Cubic NaBaSrO6At from first principles

NaBaSrO6At was built from NaBa2O6At (Fm-3m; itself a constructed crystal) by replacing 50% of the Ba by Sr in an ordered pattern.

The geometry is from PBEsol (VASP, 520 eV cutoff) under symmetry constraints. Values from the hybrid HSE06 (VASP) and the machine-learned potential PET-MAD-S 1.6+D3(BJ) follow a separate relaxation.

Computing times, on virtual CPUs of a shared Intel Xeon server
Method | k-points | One run
PBEsol (VASP) | 5×5×5 | 54 s on 1 CPU
r2SCAN (VASP) | 5×5×5 | 1.9 min on 1 CPU
mTASK (VASP) | 5×5×5 | 2.4 min on 1 CPU
DD-RSH-CAM (VASP) | 3×3×3 | 6 min on 2 CPUs
HSE06 (VASP) | 3×3×3 | 2.3 min on 8 CPUs
PET-MAD-S 1.6+D3(BJ) | n/a | under 1 s on 1 CPU
One run is the wall time to compute the 10-atom cell from scratch, at fixed geometry with those k-points, plus any analysis of its bands, orbitals and charges, which differs between methods. One run of DD-RSH-CAM (VASP) leaves out the run for its permittivity. Semilocal runs correct the energies, forces and stresses of HSE06 (VASP) for a coarse k-mesh, and a single run's time leaves them out.

Spin-orbit coupling splits the 6p bands of At by 2 eV or more, so the gaps, masses and densities of states of a method without it are rough. The HSE06 k-mesh is coarse, which can put its gap about 0.05 eV off.

The crystal is cubic (F-43m). Its primitive cell in POSCAR format:
NaBaSrO6At
1.0
4.1867 2.9604 2.9604
4.1867 2.9604 -2.9604
0 5.9209 0
O Na Sr Ba At
6 1 1 1 1
Direct
0.7362 0.2638 0.2638
0.2638 0.7362 0.7362
0.2638 0.7362 0.2638
0.7362 0.2638 0.7362
0.2638 0.2638 0.7362
0.7362 0.7362 0.2638
0 0 0
0.25 0.25 0.25
0.75 0.75 0.75
0.5 0.5 0.5

Property | Method and value
Band gap (eV) | PBEsol gives 1.09, HSE06 gives 2.94
Formation energy (eV/atom) | PBEsol gives −1.782, HSE06 gives −1.708
Volume per atom (Å³) | PBEsol gives 14.68, HSE06 gives 14.82, PET-MAD-S 1.6+D3(BJ) gives 14.59
Bulk modulus (GPa) | PBEsol gives 83, HSE06 gives 81, PET-MAD-S 1.6+D3(BJ) gives 89

In PBEsol the gap is direct; the valence edge is mainly O p; the conduction edge is mainly O p and At s. The hybrid DD-RSH-CAM in the program VASP disagrees on the band gap, giving 4.27 eV.

At 0 K, PBEsol finds it unstable, with imaginary vibration at the zone centre (down to 147i cm⁻¹).